Relaxed structures from a DFT study of interstitial O near the interface of amorphous HfO2 on amorphous InGaZnO4

They can include metastable forms and reference structures, such as a clean host or a free molecule. Learned potentials proposed many of the starting structures, and made any amorphous part.

A periodic cell (Ga20Hf40In20O161Zn20), relaxed in r2SCAN:
261
Lattice="11 0 0 0 11 0 0 0 26.3517" pbc="T T T"
O 7.868 1.046 0.057
O 6.048 8.401 0.111
In 1.721 9.316 0.236
O 4.381 5.712 0.438
O 5.169 0.096 0.464
Ga 0.881 4.345 0.717
O 3.435 8.268 0.67
In 9.525 2.178 0.881
O 10.383 5.606 0.891
Zn 5.226 2.035 0.992
O 0.203 7.972 1.122
O 7.622 9.788 1.535
Zn 6.967 7.506 1.606
O 7.176 5.436 1.693
In 4.835 9.575 1.82
O 0.739 10.307 1.847
In 1.878 1.057 1.898
In 9.691 9.574 1.856
O 0.749 2.856 1.985
O 1.841 5.373 1.997
Zn 7.26 0.614 2.058
O 3.65 2.173 2.192
Ga 8.993 5.525 2.23
In 3.638 6.604 2.209
O 6.613 2.443 2.35
O 8.779 7.468 2.306
Ga 0.649 6.781 2.476
O 9.249 0.879 2.639
O 9.22 3.678 2.641
O 5.349 7.763 2.797
O 3.196 10.463 2.83
Zn 2.952 3.782 2.929
Zn 6.174 4.23 2.909
O 1.98 7.843 3.13
O 5.839 10.881 3.39
O 4.496 4.904 3.484
O 10.451 5.947 3.644
Ga 1.609 9.634 3.572
Zn 4.227 0.959 3.706
Zn 8.129 2.475 3.836
In 0.097 3.864 3.787
O 10.315 9.319 3.927
O 1.216 0.653 4.08
O 7.636 6.019 4.541
In 9.101 7.627 4.511
In 10.181 0.411 4.582
O 1.982 4.012 4.609
In 5.765 7.214 4.778
Ga 6.826 10.409 4.838
O 6.757 3.299 5.02
O 3.648 6.836 4.967
O 7.275 8.682 4.991
O 8.154 0.713 5.219
O 10.192 2.669 5.201
O 3.733 1.778 5.376
O 2.047 9.467 5.432
In 3.619 4.831 5.596
Ga 7.238 4.836 5.894
In 2.004 0.68 6.071
Zn 5.424 2.189 6.055
Ga 2.968 8.037 6.128
O 5.956 0.116 6.323
O 5.613 5.622 6.341
O 9.895 7.55 6.464
O 10.951 10.796 6.484
O 4.736 8.492 6.712
Zn 0.357 8.846 6.741
Ga 10.63 3.106 6.942
Ga 7.729 1.008 7.077
O 8.335 4.896 7.374
O 1.783 7.484 7.402
O 0.075 4.811 7.451
Ga 4.845 10.17 7.456
O 0.992 1.971 7.61
O 3.255 4.575 7.635
Ga 9.737 6.124 7.568
O 6.459 2.28 7.695
O 3.126 10.802 7.682
O 9.187 2.2 7.759
Zn 5.497 6.981 7.759
O 8.456 10.623 8.051
Zn 1.728 5.691 8.163
In 10.39 0.446 8.436
O 7.201 7.274 8.639
O 0.547 9.579 8.812
In 7.804 3.484 8.925
O 5.764 10.462 9.013
Zn 2.012 2.323 9.169
In 7.578 9.185 9.216
Ga 2.331 10.027 9.198
Ga 4.171 4.59 9.333
O 4.541 6.481 9.346
O 10.189 6.697 9.308
Zn 5.498 1.483 9.429
O 3.922 2.712 9.561
O 3.677 8.924 9.759
O 6.117 4.473 10.03
Ga 10.83 8.36 10.023
O 2.462 5.453 10.2
O 2.119 0.471 10.274
O 7.192 1.95 10.274
O 10.1 0.972 10.414
In 6.389 6.585 10.539
O 8.999 3.985 10.607
O 9.232 9.096 10.593
Ga 3.158 7.279 10.671
Ga 9.656 5.698 10.786
Ga 4.965 9.892 10.814
O 1.37 2.788 10.964
O 1.246 7.777 10.994
O 6.439 8.772 11.034
O 5.033 0.662 11.272
In 8.322 0.623 11.358
Zn 0.629 0.531 11.558
In 3.363 1.818 11.573
O 8.228 6.482 11.621
Zn 6.844 3.35 11.704
Ga 1.747 4.437 11.68
O 0.002 5.182 11.917
O 4.681 6.731 11.965
O 3.537 3.885 12.176
O 2.963 8.782 12.153
In 9.921 3.208 12.432
O 0.186 9.885 12.544
In 8.689 8.472 12.602
O 4.194 9.436 12.669
O 7.992 2.154 12.879
Ga 4.529 5.175 12.905
Ga 1.149 8.322 12.918
O 8.009 10.491 13.022
O 10.837 1.527 13.193
O 6.259 4.505 13.173
O 2.679 0.95 13.347
Zn 5.52 8.085 13.348
O 10.449 7.471 13.392
O 2.017 6.614 13.478
O 1.205 3.899 13.591
Zn 7.809 5.806 13.72
O 7.266 7.643 13.835
O 9.402 4.577 13.992
Zn 10.372 10.705 14.011
Hf 0.227 5.709 14.142
Zn 3.232 10.286 14.239
Hf 1.472 2.115 14.457
Hf 7.471 0.948 14.61
O 4.293 5.478 14.736
O 1.859 8.838 14.771
O 5.702 2.237 15.051
O 4.692 8.224 15.168
Hf 2.993 7.08 15.268
Hf 5.719 4.211 15.396
O 9.028 10.88 15.382
O 0.729 0.292 15.538
O 8.473 2.347 15.724
O 7.365 5.225 15.702
O 6.142 10.818 15.707
O 2.922 2.589 15.838
O 0.145 2.776 15.922
O 1.659 5.601 15.859
O 10.208 6.006 15.926
O 3.456 10.673 16.114
Hf 9.199 4.258 16.202
Hf 4.569 1.26 16.518
Hf 10.048 1.157 16.59
Hf 5.793 9.022 16.696
Hf 1.288 9.683 16.741
O 7.49 8.08 16.909
O 2.397 7.821 17.136
O 10.796 8.234 17.148
O 5.405 4.232 17.326
Hf 1.787 3.338 17.464
Hf 0.605 6.384 17.461
O 10.889 4.309 17.652
O 5.054 7.363 17.814
O 10.483 10.582 17.829
O 5.869 1.442 18.038
O 8.31 4.599 17.968
Hf 6.74 6.088 18.115
Hf 9.022 8.745 18.13
O 9.345 1.973 18.305
O 3.485 2.266 18.262
O 2.252 10.228 18.354
O 5.131 9.867 18.507
O 1.043 1.939 18.614
O 2.117 5.119 18.565
O 7.981 10.407 18.58
Hf 3.553 8.471 18.993
Hf 5.226 3.196 19.153
O 8.109 7.165 19.17
Hf 9.826 3.78 19.312
O 10.588 6.09 19.323
Hf 9.656 0.416 19.646
Hf 6.309 0.214 19.743
Hf 2.564 0.823 19.667
O 5.835 5.282 19.672
O 1.664 7.746 19.679
O 9.971 8.878 19.977
O 6.851 2.491 20.16
O 4.564 1.251 20.364
Hf 1.389 5.743 20.382
O 0.505 0.147 20.603
O 8.635 4.778 20.551
O 4.274 7.569 20.632
O 3.004 9.902 20.604
O 0.438 4.005 20.719
O 9.684 2.197 20.771
O 4.169 3.813 20.786
O 8.102 0.161 20.935
Hf 9.257 6.699 20.901
Hf 0.795 9.1 21.024
O 2.271 1.972 21.367
O 5.98 9.9 21.438
Hf 4.678 5.704 21.579
Hf 7.536 3.523 21.733
O 0.165 7.005 21.75
Hf 0.383 2.218 21.869
O 7.89 7.817 21.85
O 2.556 5.922 21.989
Hf 4.178 9.21 22.245
Hf 4.123 2.316 22.314
O 6.515 5.189 22.275
Hf 7.895 9.766 22.398
O 2.075 8.676 22.594
O 10.061 9.538 22.569
O 4.027 0.207 22.833
O 6.154 2.404 22.87
O 8.962 5.649 22.868
O 5.084 7.372 23.081
O 4.151 4.273 23.207
O 8.699 2.894 23.27
O 0.61 0.8 23.449
O 0.398 3.384 23.512
Hf 1.53 6.953 23.451
Hf 7.248 6.711 23.554
O 8.507 0.106 24.015
O 7.252 8.746 24.119
O 3.252 2.104 24.285
Hf 9.686 4.417 24.347
Hf 10.394 10.41 24.369
O 3.953 9.253 24.505
O 6.112 0.293 24.563
Hf 7.295 1.987 24.582
O 0.095 6.014 24.605
O 2.953 6.329 24.702
Hf 4.114 0.229 24.863
O 5.89 5.828 24.882
O 0.608 8.623 24.883
Hf 1.195 2.06 24.998
Hf 4.003 4.345 25.173
O 8.482 6.335 25.27
Hf 4.58 7.411 25.316
O 8.242 3.593 25.63
O 5.568 3.057 25.716
Hf 7.266 10.017 25.788
O 10.779 0.813 25.913
O 10.749 3.352 25.921
Hf 10.149 7.269 25.868
O 9.295 9.248 25.907
O 2.264 3.682 26.008
O 2.369 0.381 26.108
Zn 6.861 4.834 26.244

A periodic cell (Ga20Hf40In20O161Zn20), relaxed in r2SCAN:
261
Lattice="11 0 0 0 11 0 0 0 26.3517" pbc="T T T"
O 7.834 1.044 0.065
O 6.019 8.399 0.12
In 1.708 9.316 0.226
O 4.354 5.71 0.446
O 5.162 0.084 0.457
Ga 0.852 4.346 0.719
O 3.412 8.265 0.679
In 9.49 2.181 0.879
O 10.358 5.601 0.896
Zn 5.219 2.021 0.993
O 0.201 7.966 1.12
O 7.605 9.777 1.545
Zn 6.969 7.517 1.602
O 7.165 5.441 1.701
In 4.825 9.565 1.815
O 0.732 10.301 1.844
In 1.866 1.049 1.892
In 9.683 9.578 1.855
O 0.749 2.855 1.986
O 1.827 5.372 1.99
Zn 7.251 0.6 2.066
O 3.645 2.154 2.187
In 3.627 6.601 2.223
O 6.613 2.426 2.343
Ga 8.977 5.522 2.251
O 8.783 7.468 2.299
Ga 0.642 6.779 2.473
O 9.247 0.869 2.638
O 9.214 3.673 2.646
O 5.35 7.753 2.792
O 3.193 10.451 2.823
Zn 2.927 3.773 2.884
Zn 6.178 4.207 2.889
O 1.973 7.831 3.143
O 5.833 10.865 3.395
O 4.496 4.864 3.456
O 10.453 5.942 3.648
Ga 1.61 9.624 3.571
Zn 4.218 0.946 3.703
Zn 8.143 2.446 3.833
In 0.096 3.857 3.787
O 10.331 9.309 3.922
O 1.233 0.628 4.087
O 7.68 5.991 4.513
In 9.129 7.618 4.514
In 10.202 0.394 4.587
O 1.986 3.992 4.585
In 5.796 7.184 4.751
Ga 6.841 10.383 4.824
O 3.676 6.8 4.931
O 6.778 3.264 5.019
O 7.297 8.657 4.983
O 8.177 0.676 5.214
O 10.199 2.636 5.188
O 3.751 1.75 5.386
O 2.077 9.438 5.431
In 3.661 4.782 5.536
Ga 7.284 4.805 5.867
In 2.037 0.634 6.081
Zn 5.449 2.153 6.059
Ga 3.001 7.996 6.101
O 5.986 0.086 6.317
O 5.659 5.595 6.297
O 9.925 7.537 6.467
O 10.982 10.763 6.489
O 4.771 8.448 6.685
Zn 0.404 8.815 6.752
Ga 10.649 3.061 6.928
Ga 7.769 0.966 7.07
O 0.099 4.775 7.39
O 8.377 4.865 7.352
O 1.833 7.431 7.385
Ga 4.892 10.119 7.44
O 1.017 1.936 7.603
O 3.311 4.485 7.559
Ga 9.777 6.097 7.555
O 6.497 2.232 7.695
Zn 5.594 6.952 7.704
O 3.175 10.74 7.691
O 9.217 2.157 7.754
O 8.509 10.585 8.043
Zn 1.768 5.601 8.058
In 10.434 0.41 8.447
O 7.265 7.214 8.63
O 0.615 9.544 8.812
In 7.841 3.459 8.915
O 5.826 10.36 8.99
Zn 2.064 2.276 9.148
Ga 4.234 4.508 9.248
O 4.572 6.415 9.237
In 7.691 9.12 9.198
Ga 2.393 9.993 9.227
O 10.287 6.671 9.289
Zn 5.55 1.414 9.387
O 3.964 2.654 9.513
O 3.686 8.876 9.874
O 6.148 4.45 9.979
Ga 10.953 8.305 10.037
O 2.446 5.373 10.053
O 2.171 0.464 10.256
O 7.219 1.947 10.281
O 10.104 0.939 10.424
O 9.114 3.953 10.524
In 6.396 6.558 10.526
Ga 3.205 7.125 10.47
O 9.352 9.031 10.595
Ga 9.698 5.677 10.746
Ga 5.066 9.823 10.809
O 1.378 2.735 10.942
O 1.45 7.84 10.991
O 6.59 8.734 11.004
O 5.093 0.628 11.189
In 8.322 0.606 11.373
Zn 0.674 0.599 11.531
In 3.436 1.771 11.561
Ga 1.774 4.399 11.586
O 8.249 6.414 11.583
Zn 6.784 3.292 11.705
O 4.582 6.731 11.846
O 0.068 5.203 11.869
O 3.587 3.897 12.024
In 9.94 3.195 12.383
In 8.687 8.45 12.569
O 4.475 9.354 12.555
O 0.381 9.968 12.571
O 3.023 9.521 12.708
O 8.048 2.165 12.87
Ga 4.471 5.211 12.859
Ga 1.286 8.379 12.883
O 6.204 4.511 13.098
O 8.107 10.483 13.056
O 10.977 1.608 13.21
O 10.516 7.515 13.268
O 2.923 1.16 13.472
O 1.365 4.035 13.538
O 2.091 6.75 13.5
Zn 5.532 8.068 13.476
Zn 7.811 5.739 13.596
O 7.282 7.578 13.788
O 9.468 4.595 13.921
Hf 0.263 5.773 14.073
Zn 10.581 10.754 14.056
Hf 1.594 2.282 14.42
Zn 3.036 10.409 14.428
Hf 7.633 0.957 14.656
O 4.271 5.537 14.679
O 1.718 8.812 14.967
O 5.84 2.288 15.07
O 4.658 8.244 15.218
Hf 5.675 4.255 15.368
Hf 2.959 7.128 15.356
O 9.242 10.972 15.398
O 0.906 0.32 15.621
O 7.353 5.212 15.566
O 8.644 2.393 15.737
O 3.057 2.724 15.848
O 10.218 6.055 15.842
O 6.373 10.864 15.782
O 0.316 2.853 15.899
O 1.658 5.599 15.869
Hf 9.152 4.352 16.152
O 3.802 10.659 16.161
Hf 4.656 1.378 16.518
Hf 10.227 1.274 16.662
Hf 5.666 9.179 16.729
Hf 1.099 9.62 16.84
O 7.346 8.129 16.974
O 2.271 7.802 17.234
O 10.638 8.198 17.227
O 5.411 4.31 17.317
Hf 1.808 3.4 17.435
Hf 0.531 6.373 17.453
O 10.823 4.325 17.628
O 4.925 7.428 17.835
O 8.253 4.714 17.913
O 10.416 10.595 17.868
O 5.858 1.504 18.082
Hf 6.625 6.187 18.133
Hf 8.893 8.774 18.182
O 9.317 2.012 18.326
O 3.464 2.344 18.293
O 2.239 10.24 18.314
O 1.016 1.88 18.419
O 2.051 5.163 18.579
O 5.085 9.903 18.611
O 7.905 10.457 18.651
Hf 3.468 8.504 19.026
Hf 5.195 3.269 19.174
O 8.006 7.21 19.219
Hf 9.739 3.849 19.297
O 10.518 6.101 19.329
Hf 2.515 0.847 19.634
Hf 9.553 0.471 19.667
O 5.731 5.364 19.685
O 1.587 7.793 19.747
Hf 6.239 0.244 19.806
O 9.887 8.869 20.021
O 6.802 2.563 20.194
O 4.511 1.286 20.382
Hf 1.319 5.777 20.395
O 8.539 4.831 20.526
O 0.42 0.201 20.583
O 2.918 9.962 20.622
O 0.386 4.009 20.675
O 4.198 7.621 20.68
O 9.597 2.265 20.792
O 4.119 3.847 20.799
Hf 9.198 6.733 20.908
O 8.037 0.213 21.002
Hf 0.706 9.148 21.068
O 2.209 1.999 21.333
O 5.93 9.917 21.485
Hf 4.617 5.737 21.599
Hf 7.522 3.559 21.771
O 0.095 7.004 21.781
Hf 0.323 2.241 21.861
O 7.847 7.83 21.89
O 2.494 5.933 22
Hf 4.072 2.34 22.31
O 6.455 5.212 22.281
Hf 4.108 9.229 22.259
Hf 7.839 9.783 22.431
O 2.014 8.694 22.61
O 10.031 9.555 22.58
O 3.972 0.229 22.838
O 6.108 2.435 22.882
O 8.892 5.603 22.87
O 5.034 7.389 23.107
O 4.097 4.294 23.216
O 8.661 2.883 23.312
O 0.564 0.815 23.443
O 0.358 3.401 23.508
Hf 1.479 6.964 23.464
Hf 7.201 6.712 23.568
O 8.474 0.096 24.042
O 7.212 8.746 24.145
O 3.211 2.121 24.284
Hf 9.643 4.42 24.371
Hf 10.361 10.419 24.386
O 3.902 9.27 24.519
O 6.082 0.293 24.55
Hf 7.242 2.001 24.598
O 0.047 6.02 24.611
O 2.906 6.343 24.718
Hf 4.083 0.247 24.861
O 5.846 5.824 24.889
O 0.568 8.625 24.892
Hf 1.161 2.069 24.989
Hf 3.97 4.35 25.179
O 8.447 6.334 25.276
Hf 4.539 7.419 25.322
O 5.531 3.046 25.714
O 8.206 3.595 25.665
Hf 7.231 10.023 25.797
O 10.754 0.816 25.92
O 10.719 3.35 25.925
Hf 10.115 7.272 25.886
O 9.268 9.249 25.924
O 2.23 3.688 26.008
O 2.344 0.39 26.107
Zn 6.836 4.858 26.251

A periodic cell (Ga20Hf40In20O161Zn20), relaxed in r2SCAN:
261
Lattice="11 0 0 0 11 0 0 0 26.3517" pbc="T T T"
O 7.864 1.042 0.058
O 6.045 8.397 0.111
In 1.723 9.313 0.232
O 4.375 5.706 0.445
O 5.18 0.086 0.463
Ga 0.872 4.346 0.717
O 3.432 8.263 0.676
In 9.518 2.175 0.878
O 10.379 5.604 0.897
Zn 5.23 2.024 0.99
O 0.208 7.968 1.123
O 7.62 9.778 1.541
Zn 6.978 7.504 1.594
O 7.18 5.433 1.69
In 4.839 9.566 1.816
O 0.742 10.301 1.845
In 1.878 1.048 1.895
In 9.694 9.573 1.853
O 0.761 2.854 1.986
O 1.84 5.372 1.992
Zn 7.262 0.602 2.057
O 3.657 2.154 2.19
Ga 8.991 5.52 2.24
In 3.636 6.602 2.213
O 6.624 2.431 2.34
O 8.787 7.464 2.302
Ga 0.648 6.776 2.473
O 9.256 0.87 2.635
O 9.225 3.671 2.639
O 5.359 7.751 2.786
O 3.2 10.446 2.825
Zn 2.941 3.773 2.889
Zn 6.179 4.213 2.883
O 1.979 7.832 3.139
O 5.841 10.869 3.39
O 4.501 4.877 3.46
O 10.458 5.941 3.648
Ga 1.613 9.624 3.571
Zn 4.221 0.939 3.706
Zn 8.142 2.453 3.826
In 0.102 3.856 3.786
O 10.329 9.309 3.922
O 1.232 0.629 4.087
O 7.668 5.998 4.517
In 9.123 7.619 4.51
In 10.197 0.398 4.58
O 1.992 3.993 4.585
In 5.79 7.191 4.751
Ga 6.841 10.389 4.826
O 3.671 6.816 4.941
O 6.773 3.269 5.014
O 7.292 8.662 4.988
O 8.17 0.69 5.208
O 10.198 2.642 5.187
O 3.74 1.738 5.387
O 2.062 9.441 5.437
In 3.648 4.8 5.544
Ga 7.269 4.811 5.865
Zn 5.434 2.166 6.046
In 2.021 0.639 6.086
Ga 2.992 8.006 6.114
O 5.979 0.096 6.314
O 5.642 5.595 6.301
O 9.915 7.544 6.467
O 10.966 10.775 6.484
O 4.757 8.468 6.693
Zn 0.392 8.826 6.741
Ga 10.635 3.068 6.928
Ga 7.75 0.992 7.061
O 0.085 4.781 7.393
O 8.355 4.881 7.354
O 1.817 7.439 7.393
Ga 4.879 10.141 7.441
O 0.999 1.943 7.61
O 3.281 4.496 7.566
Ga 9.763 6.102 7.551
O 6.467 2.249 7.687
Zn 5.565 6.959 7.701
O 3.157 10.742 7.703
O 9.194 2.177 7.753
O 8.481 10.605 8.03
Zn 1.746 5.617 8.079
In 10.41 0.417 8.442
O 7.227 7.232 8.632
O 0.606 9.559 8.795
In 7.801 3.479 8.905
O 5.784 10.383 9.009
Zn 2.025 2.298 9.164
Ga 4.199 4.542 9.248
O 4.513 6.456 9.223
In 7.648 9.145 9.178
Ga 2.377 10.013 9.246
O 10.259 6.665 9.291
Zn 5.506 1.425 9.394
O 3.933 2.683 9.537
O 6.098 4.483 9.971
Ga 10.921 8.315 9.998
O 3.645 8.917 9.99
O 2.419 5.382 10.09
O 2.143 0.48 10.273
O 7.17 1.976 10.267
O 10.076 0.953 10.411
In 6.343 6.591 10.526
Ga 3.169 7.137 10.516
O 9.326 9.045 10.55
O 9.024 3.972 10.558
Ga 9.643 5.692 10.756
Ga 5.046 9.839 10.87
O 1.356 2.758 10.959
O 1.404 7.881 10.985
O 6.579 8.761 11.002
O 5.055 0.65 11.221
In 8.288 0.651 11.355
Zn 0.641 0.639 11.549
In 3.407 1.829 11.56
Ga 1.728 4.421 11.637
O 8.193 6.439 11.584
Zn 6.761 3.35 11.688
O 4.562 6.762 11.828
O 0.005 5.193 11.877
O 3.522 3.92 12.13
In 9.877 3.225 12.414
In 8.641 8.464 12.5
O 0.331 9.972 12.552
O 4.592 9.492 12.728
O 7.949 2.178 12.871
Ga 4.463 5.266 12.864
Ga 1.128 8.337 12.872
O 8 10.49 13
O 6.19 4.551 13.108
O 3.282 8.946 13.147
O 10.82 1.579 13.208
O 2.677 1.06 13.346
O 10.425 7.495 13.255
O 1.992 6.688 13.4
O 1.219 3.973 13.582
Zn 7.789 5.759 13.657
Zn 5.71 8.299 13.669
O 7.379 7.612 13.87
O 9.412 4.597 13.96
Zn 10.408 10.708 14.002
Hf 0.221 5.772 14.103
Zn 2.955 10.421 14.337
Hf 1.455 2.208 14.453
Hf 7.462 0.97 14.612
O 4.266 5.585 14.683
O 1.571 8.788 14.897
O 5.69 2.285 15.053
Hf 2.965 7.241 15.207
O 9.04 10.907 15.347
Hf 5.643 4.267 15.381
O 4.752 8.24 15.367
O 0.739 0.328 15.558
O 7.339 5.187 15.628
O 8.477 2.361 15.711
O 6.157 10.856 15.749
O 2.916 2.655 15.844
O 1.661 5.726 15.792
O 0.134 2.813 15.922
O 10.198 6.033 15.891
O 3.432 10.731 16.148
Hf 9.176 4.296 16.173
Hf 4.563 1.301 16.521
Hf 10.039 1.188 16.573
Hf 5.822 9.098 16.839
Hf 1.196 9.688 16.804
O 7.479 8.059 16.954
O 2.396 7.862 17.166
O 10.751 8.225 17.225
O 5.383 4.294 17.327
Hf 0.61 6.397 17.43
Hf 1.773 3.345 17.484
O 10.883 4.344 17.637
O 10.434 10.599 17.827
O 8.298 4.649 17.942
O 5.074 7.436 17.953
O 5.851 1.483 18.053
Hf 6.708 6.124 18.156
Hf 8.992 8.742 18.185
O 9.329 1.998 18.293
O 3.469 2.29 18.274
O 2.212 10.242 18.394
O 1.022 1.947 18.619
O 2.102 5.142 18.554
O 5.074 9.943 18.588
O 7.919 10.405 18.59
Hf 3.514 8.503 19.028
Hf 5.205 3.23 19.157
O 8.081 7.179 19.225
Hf 9.81 3.816 19.296
O 10.571 6.103 19.331
Hf 9.63 0.448 19.645
Hf 2.548 0.837 19.681
O 5.811 5.298 19.703
O 1.642 7.77 19.714
Hf 6.287 0.262 19.784
O 9.949 8.906 20.009
O 6.824 2.51 20.174
O 4.541 1.278 20.387
Hf 1.371 5.763 20.378
O 8.607 4.789 20.539
O 0.466 0.179 20.616
O 2.965 9.932 20.645
O 0.422 4.018 20.711
O 4.239 7.599 20.682
O 9.656 2.231 20.761
O 4.14 3.832 20.792
O 8.096 0.182 20.95
Hf 9.25 6.695 20.923
Hf 0.771 9.128 21.059
O 2.248 1.987 21.381
O 5.973 9.923 21.469
Hf 4.659 5.719 21.596
Hf 7.532 3.538 21.743
O 0.149 7.01 21.768
Hf 0.356 2.232 21.867
O 7.888 7.822 21.872
O 2.534 5.921 21.995
Hf 4.106 2.333 22.32
O 6.501 5.199 22.286
Hf 4.162 9.218 22.264
Hf 7.887 9.772 22.406
O 2.061 8.681 22.619
O 10.066 9.542 22.583
O 4.011 0.222 22.844
O 6.144 2.416 22.876
O 8.946 5.633 22.869
O 5.079 7.379 23.105
O 4.141 4.285 23.215
O 8.696 2.89 23.273
O 0.594 0.81 23.452
O 0.389 3.394 23.515
Hf 1.518 6.951 23.457
Hf 7.237 6.715 23.566
O 8.504 0.109 24.02
O 7.251 8.752 24.128
O 3.246 2.118 24.296
Hf 9.68 4.416 24.354
Hf 10.389 10.415 24.381
O 3.946 9.261 24.518
O 6.109 0.294 24.56
Hf 7.289 1.986 24.58
O 0.083 6.014 24.612
O 2.943 6.329 24.711
Hf 4.111 0.238 24.867
O 5.881 5.824 24.89
O 0.596 8.624 24.893
Hf 1.189 2.065 24.997
Hf 3.997 4.344 25.18
O 8.475 6.335 25.273
Hf 4.57 7.409 25.321
O 8.238 3.587 25.635
O 5.564 3.052 25.72
Hf 7.257 10.018 25.791
O 10.779 0.814 25.923
O 10.743 3.35 25.925
Hf 10.143 7.27 25.876
O 9.29 9.251 25.917
O 2.256 3.685 26.013
O 2.368 0.382 26.11
Zn 6.859 4.831 26.242
